Relaxed point defects in Ge (Fd-3m)

Each is one defect in a periodic cell, named by the atoms that it adds and removes. Nearby atoms may have rearranged, and its site needn't be the most stable one. Unless it was free, the lattice is the bulk crystal's, which may come from another functional.

As in place of one Ge atom (AsGe127, charge +1), relaxed in r2SCAN:
128
Lattice="11.3462 -11.3462 0 11.3462 0 11.3462 0 -11.3462 11.3462" pbc="T T T"
Ge 7.8 -6.381 2.134
Ge 4.965 -3.546 2.133
Ge 10.609 -9.192 2.157
Ge 2.155 -0.737 2.156
Ge 6.374 -7.804 3.542
Ge 3.542 -4.971 3.541
Ge 12.033 -13.484 3.559
Ge 9.208 -10.66 3.56
Ge 10.634 -12.06 4.978
Ge 7.8 -9.206 4.961
Ge 13.477 -9.216 4.978
Ge 4.967 -6.378 4.959
Ge 10.625 -6.382 4.961
Ge 2.14 -3.546 4.961
Ge 7.799 -3.549 4.959
Ge 4.965 -0.721 4.961
Ge 12.05 -16.307 6.383
Ge 9.211 -13.481 6.392
Ge 14.887 -13.468 6.392
Ge 6.387 -10.643 6.382
Ge 12.055 -10.638 6.39
Ge 3.545 -7.802 6.374
Ge 9.224 -7.806 6.392
Ge 6.383 -4.964 6.383
Ge 10.639 -14.89 7.803
Ge 7.804 -12.054 7.804
Ge 13.47 -12.053 7.805
Ge 4.973 -9.206 7.79
Ge 10.641 -9.221 7.805
Ge 16.307 -9.22 7.804
Ge 2.14 -6.376 7.79
Ge 7.801 -6.38 7.793
Ge 13.472 -6.385 7.804
Ge 10.627 -3.551 7.791
Ge 4.965 -3.547 7.793
Ge 7.794 -0.722 7.792
Ge 12.041 -19.135 9.209
Ge 9.214 -16.306 9.22
Ge 14.888 -16.3 9.223
Ge 6.388 -13.48 9.221
Ge 12.053 -13.471 9.224
Ge 17.717 -13.47 9.224
Ge 3.56 -10.653 9.208
Ge 9.223 -10.639 9.224
Ge 14.888 -10.635 9.224
Ge 6.395 -7.804 9.223
Ge 12.058 -7.804 9.225
Ge 9.224 -4.972 9.223
Ge 10.638 -17.716 10.633
Ge 7.805 -14.889 10.642
Ge 13.473 -14.884 10.637
Ge 4.978 -12.056 10.634
Ge 10.64 -12.053 10.637
Ge 16.301 -12.054 10.637
Ge 2.162 -9.187 10.605
Ge 7.81 -9.22 10.637
Ge 13.471 -9.222 10.638
Ge 19.133 -9.219 10.634
Ge 4.97 -6.377 10.62
Ge 10.638 -6.39 10.637
Ge 16.307 -6.385 10.642
Ge 13.473 -3.559 10.634
Ge 7.796 -3.55 10.62
Ge 10.604 -0.741 10.608
Ge 9.211 -19.139 12.037
Ge 3.553 -13.482 12.037
As 12.056 -21.982 12.056
Ge 14.905 -19.133 12.077
Ge 6.383 -16.31 12.056
Ge 12.059 -16.305 12.057
Ge 17.729 -16.31 12.066
Ge 9.224 -13.47 12.057
Ge 14.888 -13.471 12.063
Ge 20.551 -13.487 12.079
Ge 6.389 -10.635 12.057
Ge 12.055 -10.637 12.058
Ge 17.721 -10.64 12.058
Ge 9.222 -7.803 12.062
Ge 14.887 -7.804 12.058
Ge 12.052 -4.97 12.058
Ge 13.478 -17.714 13.476
Ge 10.642 -14.887 13.469
Ge 16.306 -14.89 13.471
Ge 7.808 -12.053 13.469
Ge 13.47 -12.053 13.47
Ge 19.131 -12.059 13.476
Ge 4.979 -9.215 13.474
Ge 10.64 -9.222 13.469
Ge 16.303 -9.222 13.469
Ge 7.803 -6.387 13.471
Ge 13.47 -6.388 13.469
Ge 10.633 -3.56 13.476
Ge 14.902 -21.961 14.905
Ge 12.078 -19.137 14.905
Ge 17.734 -19.142 14.903
Ge 9.223 -16.304 14.888
Ge 14.898 -16.305 14.904
Ge 20.558 -16.317 14.903
Ge 6.39 -13.471 14.889
Ge 12.057 -13.472 14.892
Ge 17.721 -13.481 14.903
Ge 9.222 -10.635 14.892
Ge 14.888 -10.64 14.892
Ge 12.053 -7.803 14.892
Ge 16.312 -17.728 16.313
Ge 13.471 -14.888 16.308
Ge 19.143 -14.895 16.311
Ge 10.638 -12.054 16.302
Ge 16.305 -12.053 16.308
Ge 7.805 -9.222 16.308
Ge 13.473 -9.219 16.302
Ge 10.639 -6.387 16.308
Ge 17.725 -21.978 17.73
Ge 14.898 -19.141 17.739
Ge 20.559 -19.142 17.731
Ge 12.061 -16.314 17.73
Ge 17.727 -16.311 17.736
Ge 9.22 -13.472 17.72
Ge 14.897 -13.48 17.731
Ge 12.056 -10.637 17.724
Ge 19.145 -17.728 19.149
Ge 16.311 -14.893 19.149
Ge 13.475 -12.056 19.134
Ge 10.637 -9.218 19.133
Ge 20.553 -21.968 20.555
Ge 17.722 -19.141 20.567
Ge 14.897 -16.316 20.567
Ge 12.071 -13.485 20.556

As in place of one Ge atom (AsGe127, atomic moments summing to 0.6 μB), relaxed in r2SCAN:
128
Lattice="11.3462 -11.3462 0 11.3462 0 11.3462 0 -11.3462 11.3462" pbc="T T T"
Ge 10.599 -9.163 2.141
Ge 7.801 -6.377 2.123
Ge 4.969 -3.545 2.123
Ge 2.179 -0.749 2.141
Ge 6.384 -7.794 3.545
Ge 3.552 -4.963 3.545
Ge 12.055 -13.48 3.554
Ge 9.212 -10.635 3.552
Ge 10.643 -12.048 4.96
Ge 7.797 -9.209 4.963
Ge 13.468 -9.223 4.962
Ge 4.962 -6.384 4.965
Ge 10.631 -6.374 4.964
Ge 2.138 -3.549 4.963
Ge 7.802 -3.542 4.964
Ge 4.969 -0.715 4.963
Ge 12.054 -16.31 6.388
Ge 9.222 -13.47 6.381
Ge 14.894 -13.473 6.388
Ge 6.382 -10.638 6.389
Ge 12.055 -10.637 6.392
Ge 3.54 -7.805 6.384
Ge 9.219 -7.797 6.387
Ge 6.383 -4.964 6.382
Ge 10.634 -14.89 7.798
Ge 7.802 -12.058 7.797
Ge 13.475 -12.057 7.802
Ge 4.955 -9.22 7.804
Ge 10.635 -9.217 7.801
Ge 16.309 -9.214 7.793
Ge 2.126 -6.391 7.804
Ge 7.797 -6.381 7.8
Ge 13.478 -6.384 7.793
Ge 4.965 -3.55 7.8
Ge 10.636 -3.542 7.795
Ge 7.803 -0.71 7.795
Ge 12.027 -19.147 9.223
Ge 9.208 -16.302 9.218
Ge 14.884 -16.309 9.224
Ge 6.387 -13.482 9.218
Ge 12.05 -13.471 9.222
Ge 17.727 -13.47 9.22
Ge 3.545 -10.664 9.222
Ge 9.219 -10.642 9.222
Ge 14.892 -10.632 9.218
Ge 6.382 -7.807 9.223
Ge 12.061 -7.801 9.217
Ge 9.223 -4.965 9.219
Ge 10.623 -17.717 10.636
Ge 7.791 -14.899 10.64
Ge 13.468 -14.889 10.637
Ge 4.973 -12.068 10.637
Ge 10.632 -12.059 10.639
Ge 16.307 -12.053 10.63
Ge 2.146 -9.199 10.609
Ge 7.802 -9.224 10.636
Ge 13.476 -9.216 10.633
Ge 19.136 -9.213 10.631
Ge 4.959 -6.386 10.631
Ge 10.639 -6.387 10.63
Ge 16.317 -6.376 10.634
Ge 13.48 -3.557 10.632
Ge 7.801 -3.546 10.626
Ge 10.618 -0.731 10.592
Ge 9.198 -19.134 12.049
Ge 3.558 -13.494 12.049
Ge 14.896 -7.797 12.05
As 12.048 -21.99 12.063
Ge 14.891 -19.146 12.081
Ge 6.377 -16.315 12.07
Ge 12.048 -16.308 12.059
Ge 17.727 -16.311 12.064
Ge 9.211 -13.481 12.057
Ge 14.889 -13.47 12.057
Ge 20.563 -13.476 12.066
Ge 6.384 -10.644 12.059
Ge 12.055 -10.637 12.053
Ge 17.723 -10.634 12.054
Ge 9.222 -7.803 12.057
Ge 12.057 -4.971 12.053
Ge 13.468 -17.718 13.479
Ge 10.629 -14.893 13.474
Ge 16.307 -14.887 13.473
Ge 7.799 -12.063 13.473
Ge 13.469 -12.054 13.471
Ge 19.144 -12.048 13.469
Ge 4.974 -9.224 13.478
Ge 10.637 -9.223 13.471
Ge 16.311 -9.211 13.468
Ge 7.804 -6.386 13.472
Ge 13.482 -6.381 13.468
Ge 10.645 -3.549 13.47
Ge 14.901 -21.982 14.904
Ge 12.056 -19.136 14.905
Ge 17.731 -19.146 14.901
Ge 9.212 -16.312 14.896
Ge 14.891 -16.305 14.9
Ge 20.568 -16.309 14.894
Ge 6.379 -13.479 14.895
Ge 12.052 -13.477 14.892
Ge 17.73 -13.47 14.894
Ge 9.215 -10.64 14.892
Ge 14.894 -10.636 14.887
Ge 12.057 -7.798 14.887
Ge 16.309 -17.728 16.307
Ge 13.466 -14.893 16.309
Ge 19.15 -14.889 16.306
Ge 10.633 -12.059 16.304
Ge 16.31 -12.052 16.305
Ge 7.798 -9.226 16.309
Ge 13.472 -9.22 16.3
Ge 10.641 -6.382 16.306
Ge 17.722 -21.985 17.737
Ge 14.889 -19.149 17.726
Ge 20.557 -19.142 17.723
Ge 12.053 -16.315 17.737
Ge 17.729 -16.309 17.726
Ge 9.219 -13.473 17.734
Ge 14.896 -13.481 17.723
Ge 12.053 -10.639 17.723
Ge 19.144 -17.726 19.142
Ge 16.312 -14.894 19.142
Ge 13.474 -12.062 19.13
Ge 10.629 -9.219 19.131
Ge 20.555 -21.97 20.56
Ge 17.721 -19.141 20.561
Ge 14.897 -16.318 20.562
Ge 12.071 -13.484 20.559

As in place of one Ge atom (AsGe53, atomic moments summing to 0.5 μB), relaxed in HSE06:
54
Lattice="8.5096 -8.5096 0 8.5096 0 8.5096 0 -8.5096 8.5096" pbc="T T T"
Ge 7.741 -6.315 2.122
Ge 4.956 -3.552 2.135
Ge 2.188 -0.771 2.12
Ge 9.219 -10.644 3.555
Ge 6.377 -7.798 3.554
Ge 3.541 -4.969 3.561
Ge 7.794 -9.225 4.958
Ge 4.951 -6.391 4.971
Ge 10.625 -6.392 4.963
Ge 2.119 -3.559 4.972
Ge 7.787 -3.549 4.972
Ge 4.958 -0.72 4.972
Ge 9.191 -13.482 6.4
Ge 6.377 -10.641 6.389
Ge 12.044 -10.644 6.396
Ge 3.536 -7.826 6.399
Ge 9.209 -7.81 6.393
Ge 6.374 -4.974 6.396
Ge 7.78 -12.06 7.806
Ge 4.958 -9.237 7.805
Ge 10.627 -9.226 7.806
Ge 2.117 -6.391 7.795
Ge 7.793 -6.391 7.806
Ge 13.465 -6.383 7.805
Ge 4.952 -3.556 7.804
Ge 10.637 -3.555 7.804
Ge 7.786 -0.727 7.771
Ge 6.344 -13.455 9.232
Ge 12.04 -13.487 9.25
Ge 3.563 -10.673 9.231
Ge 9.205 -10.646 9.229
Ge 14.887 -10.642 9.241
Ge 6.372 -7.813 9.229
Ge 12.048 -7.805 9.227
Ge 9.215 -4.971 9.227
As 9.194 -16.334 9.269
Ge 10.621 -12.06 10.647
Ge 7.788 -9.23 10.643
Ge 13.467 -9.218 10.642
Ge 4.957 -6.398 10.647
Ge 10.634 -6.385 10.641
Ge 7.801 -3.554 10.642
Ge 12.049 -16.325 12.071
Ge 9.203 -13.475 12.073
Ge 14.883 -13.478 12.065
Ge 6.37 -10.647 12.069
Ge 12.051 -10.645 12.065
Ge 9.211 -7.807 12.061
Ge 13.465 -12.064 13.479
Ge 10.629 -9.228 13.468
Ge 7.791 -6.39 13.469
Ge 14.88 -16.307 14.9
Ge 12.044 -13.486 14.9
Ge 9.224 -10.65 14.899

As in place of one Ge atom (AsGe53, charge -1), relaxed in HSE06:
54
Lattice="8.5096 -8.5096 0 8.5096 0 8.5096 0 -8.5096 8.5096" pbc="T T T"
As 8.748 -8.274 1.253
Ge 7.735 -6.236 2.138
Ge 4.973 -3.535 2.145
Ge 2.267 -0.784 2.139
Ge 9.264 -10.659 3.538
Ge 6.367 -7.751 3.53
Ge 3.545 -4.961 3.575
Ge 7.831 -9.187 4.878
Ge 10.647 -6.369 4.947
Ge 4.919 -6.411 4.987
Ge 2.095 -3.595 4.997
Ge 7.797 -3.536 4.993
Ge 4.967 -0.71 4.996
Ge 6.42 -10.595 6.327
Ge 12.043 -10.665 6.387
Ge 9.222 -7.796 6.368
Ge 6.354 -4.975 6.382
Ge 9.257 -13.543 6.486
Ge 3.478 -7.758 6.475
Ge 7.818 -12.023 7.739
Ge 4.992 -9.197 7.736
Ge 7.762 -0.753 7.749
Ge 10.64 -9.215 7.786
Ge 7.801 -6.377 7.785
Ge 13.492 -6.352 7.795
Ge 4.896 -3.616 7.807
Ge 10.665 -3.53 7.794
Ge 1.852 -6.661 8.029
Ge 11.941 -13.584 9.174
Ge 6.373 -13.375 9.196
Ge 14.845 -10.685 9.171
Ge 3.642 -10.647 9.193
Ge 9.222 -10.636 9.219
Ge 6.38 -7.796 9.217
Ge 12.064 -7.785 9.207
Ge 9.231 -4.956 9.208
Ge 10.658 -12.062 10.613
Ge 7.808 -9.209 10.633
Ge 13.494 -9.21 10.603
Ge 4.953 -6.362 10.613
Ge 10.646 -6.372 10.633
Ge 7.806 -3.528 10.607
Ge 14.907 -13.471 12.036
Ge 12.063 -10.619 12.034
Ge 12.094 -16.31 12.071
Ge 9.22 -13.427 12.074
Ge 6.392 -10.622 12.079
Ge 9.227 -7.791 12.07
Ge 13.493 -12.037 13.44
Ge 10.676 -9.194 13.473
Ge 7.824 -6.345 13.476
Ge 14.907 -16.286 14.883
Ge 12.074 -13.456 14.876
Ge 9.247 -10.625 14.879

Mo in place of one Ge atom (Ge53Mo, atomic moments summing to 1.7 μB), loosely relaxed in r2SCAN:
54
Lattice="8.5096 -8.5096 0 8.5096 0 8.5096 0 -8.5096 8.5096" pbc="T T T"
Ge 4.966 -3.543 2.132
Ge 7.744 -6.312 2.182
Ge 2.198 -0.77 2.186
Ge 3.542 -4.967 3.543
Ge 9.209 -10.659 3.563
Ge 6.358 -7.803 3.563
Ge 7.802 -9.213 4.958
Ge 4.944 -6.381 4.973
Ge 10.638 -6.383 4.961
Ge 2.128 -3.565 4.973
Ge 7.8 -3.53 4.971
Ge 4.982 -0.71 4.972
Ge 9.209 -13.476 6.38
Ge 6.381 -10.634 6.372
Ge 12.05 -10.631 6.375
Ge 3.54 -7.805 6.38
Ge 9.22 -7.799 6.384
Ge 6.387 -4.968 6.375
Ge 7.803 -12.045 7.786
Ge 4.971 -9.213 7.786
Ge 10.637 -9.217 7.793
Ge 2.082 -6.422 7.797
Ge 7.803 -6.381 7.791
Ge 13.469 -6.384 7.789
Ge 10.638 -3.554 7.788
Ge 4.961 -3.548 7.767
Ge 7.834 -0.683 7.773
Ge 6.369 -13.455 9.196
Ge 12.049 -13.475 9.181
Ge 3.564 -10.652 9.196
Ge 9.219 -10.634 9.219
Ge 14.893 -10.636 9.177
Ge 6.384 -7.798 9.218
Ge 12.057 -7.799 9.219
Ge 9.221 -4.963 9.219
Mo 9.205 -16.328 9.356
Ge 10.645 -12.055 10.614
Ge 7.805 -9.212 10.627
Ge 13.483 -9.222 10.611
Ge 4.96 -6.372 10.612
Ge 10.634 -6.386 10.628
Ge 7.795 -3.539 10.612
Ge 14.889 -13.465 12.037
Ge 12.065 -10.637 12.036
Ge 12.085 -16.297 12.074
Ge 9.235 -13.448 12.072
Ge 6.391 -10.629 12.054
Ge 9.219 -7.799 12.059
Ge 13.475 -12.053 13.455
Ge 10.648 -9.224 13.453
Ge 7.793 -6.373 13.454
Ge 14.894 -16.3 14.885
Ge 12.061 -13.472 14.882
Ge 9.235 -10.64 14.882

Mo in place of one Ge atom (Ge53Mo, charge -2), loosely relaxed in r2SCAN:
54
Lattice="8.5096 -8.5096 0 8.5096 0 8.5096 0 -8.5096 8.5096" pbc="T T T"
Ge 7.855 -6.44 2.098
Ge 4.967 -3.545 2.078
Ge 2.075 -0.66 2.104
Ge 9.236 -10.622 3.547
Ge 6.396 -7.78 3.544
Ge 3.558 -4.949 3.545
Ge 4.967 -6.391 4.95
Ge 4.966 -0.694 4.95
Ge 7.794 -9.222 4.959
Ge 10.643 -6.377 4.96
Ge 2.116 -3.545 4.955
Ge 7.817 -3.545 4.95
Ge 9.244 -13.466 6.383
Ge 6.383 -10.634 6.392
Ge 12.059 -10.634 6.374
Ge 3.556 -7.772 6.378
Ge 9.219 -7.799 6.387
Ge 6.383 -4.959 6.374
Ge 7.797 -12.068 7.791
Ge 4.95 -9.22 7.79
Ge 10.639 -9.221 7.803
Ge 2.124 -6.389 7.808
Ge 7.797 -6.379 7.802
Ge 13.487 -6.379 7.79
Ge 4.968 -3.54 7.785
Ge 10.641 -3.533 7.791
Ge 7.814 -0.693 7.817
Mo 9.225 -16.31 9.198
Ge 6.406 -13.499 9.245
Ge 12.063 -13.462 9.184
Ge 3.523 -10.615 9.244
Ge 9.215 -10.647 9.226
Ge 14.89 -10.639 9.19
Ge 6.37 -7.801 9.226
Ge 12.066 -7.796 9.225
Ge 9.223 -4.953 9.225
Ge 10.643 -12.068 10.632
Ge 7.798 -9.218 10.64
Ge 13.487 -9.223 10.633
Ge 4.946 -6.374 10.631
Ge 10.637 -6.381 10.641
Ge 7.796 -3.533 10.634
Ge 12.04 -16.326 12.054
Ge 9.203 -13.493 12.052
Ge 14.894 -13.476 12.052
Ge 6.372 -10.649 12.055
Ge 12.053 -10.633 12.053
Ge 9.219 -7.8 12.075
Ge 13.473 -12.055 13.467
Ge 10.645 -9.225 13.483
Ge 7.793 -6.375 13.483
Ge 14.886 -16.335 14.894
Ge 12.056 -13.473 14.901
Ge 9.195 -10.643 14.895

Mo in place of one Ge atom (Ge53Mo, charge -4), loosely relaxed in r2SCAN:
54
Lattice="8.5096 -8.5096 0 8.5096 0 8.5096 0 -8.5096 8.5096" pbc="T T T"
Ge 8.135 -6.386 1.78
Ge 2.11 -0.378 1.781
Ge 4.867 -3.642 2.253
Ge 9.382 -10.497 3.441
Ge 6.522 -7.633 3.441
Ge 3.471 -5.043 3.747
Ge 7.846 -9.17 4.832
Ge 10.639 -6.381 4.951
Ge 4.853 -6.597 5.125
Ge 1.919 -3.659 5.123
Ge 7.705 -3.631 5.067
Ge 4.879 -0.807 5.071
Ge 6.434 -10.58 6.323
Ge 9.21 -7.808 6.394
Ge 11.999 -10.778 6.5
Ge 6.243 -5.022 6.495
Ge 8.925 -13.809 6.746
Ge 3.203 -8.093 6.753
Ge 2.94 -5.571 7.048
Ge 7.683 -12.016 7.842
Ge 4.996 -9.338 7.848
Ge 10.626 -9.231 7.83
Ge 7.784 -6.397 7.832
Ge 13.494 -6.375 7.791
Ge 10.641 -3.529 7.794
Ge 4.857 -3.658 8.063
Mo 1.467 -7.037 8.488
Ge 15.026 -10.5 9.04
Ge 12.077 -7.803 9.247
Ge 9.212 -4.947 9.25
Ge 6.35 -13.471 9.315
Ge 3.54 -10.672 9.32
Ge 9.192 -10.658 9.27
Ge 6.357 -7.83 9.274
Ge 11.605 -13.925 9.608
Ge 13.626 -9.172 10.598
Ge 7.844 -3.395 10.596
Ge 7.744 -9.277 10.7
Ge 10.635 -6.386 10.67
Ge 10.602 -12.031 10.769
Ge 4.982 -6.426 10.776
Ge 14.939 -13.388 12
Ge 12.141 -10.585 12.002
Ge 12.036 -16.423 12.106
Ge 9.115 -13.488 12.101
Ge 6.315 -10.703 12.149
Ge 9.19 -7.83 12.082
Ge 10.631 -9.309 13.434
Ge 7.71 -6.386 13.429
Ge 13.494 -12.033 13.455
Ge 14.883 -16.372 14.889
Ge 12.063 -13.465 14.891
Ge 9.155 -10.65 14.892
Ge 8.181 -8.839 16.281

Mo in place of one Ge atom (Ge53Mo, charge -3, atomic moments summing to 0.9 μB), loosely relaxed in r2SCAN:
54
Lattice="8.5096 -8.5096 0 8.5096 0 8.5096 0 -8.5096 8.5096" pbc="T T T"
Ge 8.12 -6.406 1.82
Ge 2.098 -0.391 1.82
Ge 4.882 -3.63 2.241
Ge 9.348 -10.488 3.433
Ge 6.532 -7.671 3.434
Ge 3.477 -5.039 3.724
Ge 7.831 -9.189 4.866
Ge 10.625 -6.393 4.96
Ge 4.914 -6.568 5.069
Ge 1.948 -3.599 5.065
Ge 7.704 -3.617 5.072
Ge 4.892 -0.808 5.071
Ge 6.41 -10.6 6.34
Ge 9.204 -7.815 6.404
Ge 12 -10.766 6.506
Ge 6.255 -5.02 6.503
Ge 8.983 -13.643 6.614
Ge 3.367 -8.041 6.614
Ge 2.895 -5.623 7.025
Ge 10.624 -9.227 7.837
Ge 7.789 -6.398 7.837
Ge 13.482 -6.386 7.808
Ge 10.632 -3.543 7.809
Ge 8.129 -0.382 7.818
Ge 7.681 -12.007 7.857
Ge 5.001 -9.339 7.864
Ge 4.845 -3.669 8.056
Mo 1.429 -7.078 8.5
Ge 15.007 -10.519 9.054
Ge 6.357 -13.491 9.312
Ge 3.521 -10.669 9.318
Ge 9.192 -10.643 9.274
Ge 6.366 -7.823 9.274
Ge 12.073 -7.812 9.261
Ge 9.205 -4.952 9.262
Ge 11.66 -13.863 9.554
Ge 13.605 -9.194 10.608
Ge 7.825 -3.415 10.605
Ge 7.761 -9.253 10.709
Ge 10.632 -6.389 10.668
Ge 10.581 -12.04 10.758
Ge 4.969 -6.438 10.763
Ge 14.918 -13.4 12.013
Ge 12.127 -10.609 12.013
Ge 12.03 -16.418 12.114
Ge 9.115 -13.494 12.11
Ge 6.329 -10.692 12.139
Ge 9.205 -7.812 12.101
Ge 10.625 -9.31 13.449
Ge 13.474 -12.053 13.473
Ge 7.709 -6.39 13.45
Ge 14.885 -16.369 14.916
Ge 12.047 -13.483 14.903
Ge 9.162 -10.646 14.919

Mo in place of one Ge atom (Ge53Mo, charge -1, atomic moments summing to 0.9 μB), loosely relaxed in r2SCAN:
54
Lattice="8.5096 -8.5096 0 8.5096 0 8.5096 0 -8.5096 8.5096" pbc="T T T"
Ge 7.765 -6.356 2.116
Ge 4.965 -3.544 2.119
Ge 2.162 -0.743 2.126
Ge 3.548 -4.964 3.549
Ge 9.237 -10.646 3.556
Ge 6.379 -7.79 3.553
Ge 7.807 -9.217 4.952
Ge 4.96 -6.39 4.966
Ge 10.63 -6.381 4.952
Ge 2.12 -3.562 4.973
Ge 7.813 -3.529 4.968
Ge 4.971 -0.699 4.965
Ge 9.24 -13.487 6.391
Ge 6.389 -10.635 6.372
Ge 12.057 -10.636 6.377
Ge 3.545 -7.792 6.375
Ge 9.22 -7.799 6.386
Ge 6.385 -4.96 6.375
Ge 7.806 -12.058 7.78
Ge 4.965 -9.218 7.779
Ge 10.639 -9.222 7.797
Ge 2.108 -6.432 7.819
Ge 7.799 -6.378 7.796
Ge 13.471 -6.38 7.781
Ge 4.968 -3.543 7.782
Ge 10.631 -3.541 7.781
Ge 7.823 -0.65 7.819
Ge 6.37 -13.46 9.2
Ge 12.055 -13.47 9.187
Ge 3.557 -10.648 9.2
Ge 9.216 -10.643 9.222
Ge 14.899 -10.634 9.189
Ge 6.373 -7.799 9.218
Ge 12.064 -7.8 9.219
Ge 9.224 -4.957 9.222
Mo 9.223 -16.314 9.316
Ge 10.64 -12.065 10.627
Ge 7.8 -9.214 10.629
Ge 13.486 -9.223 10.627
Ge 4.952 -6.375 10.626
Ge 10.639 -6.385 10.631
Ge 7.801 -3.535 10.627
Ge 14.894 -13.471 12.045
Ge 12.055 -10.636 12.045
Ge 12.058 -16.316 12.063
Ge 9.201 -13.468 12.058
Ge 6.383 -10.634 12.059
Ge 9.219 -7.8 12.063
Ge 13.473 -12.055 13.458
Ge 10.641 -9.228 13.468
Ge 7.798 -6.37 13.467
Ge 14.893 -16.312 14.886
Ge 12.048 -13.473 14.882
Ge 9.199 -10.621 14.901

Mo in place of one Ge atom (Ge53Mo, atomic moments summing to 1.8 μB), relaxed in HSE06:
54
Lattice="8.5096 -8.5096 0 8.5096 0 8.5096 0 -8.5096 8.5096" pbc="T T T"
Ge 4.964 -3.546 2.125
Ge 7.747 -6.315 2.175
Ge 2.193 -0.767 2.177
Ge 9.209 -10.654 3.557
Ge 6.363 -7.804 3.556
Ge 3.542 -4.966 3.55
Ge 7.803 -9.213 4.956
Ge 4.947 -6.391 4.972
Ge 10.639 -6.383 4.961
Ge 2.118 -3.561 4.974
Ge 7.81 -3.531 4.969
Ge 4.979 -0.699 4.97
Ge 9.215 -13.484 6.388
Ge 6.383 -10.634 6.373
Ge 12.054 -10.633 6.374
Ge 3.53 -7.797 6.39
Ge 9.22 -7.798 6.385
Ge 6.384 -4.966 6.374
Ge 7.806 -12.046 7.783
Ge 4.97 -9.209 7.781
Ge 10.638 -9.219 7.791
Ge 2.074 -6.429 7.806
Ge 7.799 -6.38 7.792
Ge 13.469 -6.387 7.785
Ge 10.635 -3.552 7.786
Ge 4.961 -3.548 7.777
Ge 7.839 -0.675 7.786
Ge 6.371 -13.459 9.191
Ge 12.043 -13.485 9.168
Ge 3.561 -10.647 9.191
Ge 9.221 -10.637 9.221
Ge 14.899 -10.63 9.17
Ge 6.381 -7.797 9.221
Ge 12.058 -7.802 9.219
Ge 9.218 -4.961 9.22
Mo 9.205 -16.326 9.366
Ge 10.653 -12.062 10.609
Ge 7.804 -9.214 10.63
Ge 13.486 -9.227 10.61
Ge 4.955 -6.367 10.61
Ge 10.636 -6.384 10.628
Ge 7.79 -3.535 10.611
Ge 14.892 -13.47 12.039
Ge 12.06 -10.634 12.038
Ge 12.077 -16.296 12.066
Ge 9.238 -13.453 12.066
Ge 6.386 -10.633 12.058
Ge 9.221 -7.799 12.061
Ge 13.476 -12.052 13.452
Ge 10.647 -9.221 13.459
Ge 7.797 -6.373 13.458
Ge 14.904 -16.303 14.892
Ge 12.061 -13.47 14.883
Ge 9.23 -10.629 14.891

Mo in place of one Ge atom (Ge53Mo, charge -1, atomic moments summing to 0.9 μB), relaxed in HSE06:
54
Lattice="8.5096 -8.5096 0 8.5096 0 8.5096 0 -8.5096 8.5096" pbc="T T T"
Ge 7.769 -6.36 2.11
Ge 4.964 -3.543 2.106
Ge 2.158 -0.737 2.121
Ge 9.242 -10.642 3.555
Ge 6.384 -7.788 3.551
Ge 3.552 -4.961 3.551
Ge 7.807 -9.219 4.951
Ge 4.96 -6.396 4.966
Ge 10.632 -6.379 4.952
Ge 2.114 -3.564 4.974
Ge 7.819 -3.529 4.968
Ge 4.97 -0.691 4.964
Ge 9.246 -13.494 6.399
Ge 6.387 -10.634 6.374
Ge 12.057 -10.637 6.374
Ge 3.537 -7.787 6.381
Ge 9.22 -7.799 6.384
Ge 6.385 -4.96 6.373
Ge 7.81 -12.057 7.777
Ge 4.964 -9.212 7.778
Ge 10.639 -9.221 7.795
Ge 2.104 -6.436 7.827
Ge 7.799 -6.378 7.796
Ge 13.47 -6.386 7.78
Ge 4.966 -3.544 7.787
Ge 10.627 -3.543 7.78
Ge 7.827 -0.649 7.824
Ge 6.375 -13.465 9.195
Ge 12.049 -13.473 9.18
Ge 3.552 -10.643 9.195
Ge 9.219 -10.644 9.224
Ge 14.902 -10.632 9.181
Ge 6.373 -7.797 9.223
Ge 12.065 -7.803 9.225
Ge 9.219 -4.956 9.225
Mo 9.222 -16.315 9.318
Ge 10.64 -12.071 10.627
Ge 7.8 -9.216 10.631
Ge 13.494 -9.227 10.626
Ge 4.946 -6.371 10.623
Ge 10.639 -6.383 10.632
Ge 7.799 -3.528 10.628
Ge 14.896 -13.474 12.042
Ge 12.053 -10.634 12.042
Ge 12.053 -16.314 12.059
Ge 9.198 -13.474 12.056
Ge 6.379 -10.637 12.06
Ge 9.219 -7.799 12.067
Ge 13.475 -12.054 13.454
Ge 10.642 -9.228 13.471
Ge 7.798 -6.369 13.471
Ge 14.899 -16.317 14.892
Ge 12.051 -13.471 14.884
Ge 9.196 -10.616 14.907

Mo in place of one Ge atom (Ge53Mo, charge -2), relaxed in HSE06:
54
Lattice="8.5096 -8.5096 0 8.5096 0 8.5096 0 -8.5096 8.5096" pbc="T T T"
Ge 7.857 -6.443 2.092
Ge 4.965 -3.544 2.072
Ge 2.07 -0.655 2.096
Ge 9.244 -10.62 3.546
Ge 6.399 -7.773 3.545
Ge 3.56 -4.948 3.548
Ge 7.795 -9.223 4.952
Ge 4.961 -6.399 4.955
Ge 10.643 -6.378 4.953
Ge 2.109 -3.55 4.958
Ge 7.826 -3.54 4.954
Ge 4.97 -0.686 4.954
Ge 9.249 -13.476 6.393
Ge 6.384 -10.635 6.389
Ge 12.058 -10.634 6.369
Ge 3.545 -7.767 6.39
Ge 9.219 -7.799 6.382
Ge 6.384 -4.961 6.368
Ge 7.798 -12.07 7.79
Ge 4.948 -9.22 7.787
Ge 10.639 -9.221 7.801
Ge 2.12 -6.393 7.823
Ge 7.798 -6.379 7.8
Ge 13.487 -6.38 7.79
Ge 4.966 -3.543 7.782
Ge 10.64 -3.533 7.791
Ge 7.818 -0.688 7.831
Mo 9.226 -16.308 9.195
Ge 6.408 -13.502 9.244
Ge 12.063 -13.463 9.18
Ge 3.518 -10.61 9.243
Ge 9.216 -10.649 9.227
Ge 14.888 -10.641 9.181
Ge 6.367 -7.8 9.225
Ge 12.069 -7.8 9.228
Ge 9.219 -4.95 9.229
Ge 10.643 -12.075 10.633
Ge 7.796 -9.219 10.638
Ge 13.498 -9.223 10.634
Ge 4.942 -6.374 10.633
Ge 10.639 -6.379 10.639
Ge 7.795 -3.522 10.635
Ge 9.197 -13.496 12.05
Ge 14.898 -13.477 12.048
Ge 12.051 -10.63 12.047
Ge 12.037 -16.333 12.051
Ge 6.37 -10.65 12.058
Ge 9.218 -7.8 12.074
Ge 13.474 -12.054 13.46
Ge 10.645 -9.224 13.486
Ge 7.794 -6.375 13.486
Ge 14.896 -16.338 14.904
Ge 12.055 -13.474 14.898
Ge 9.193 -10.632 14.906
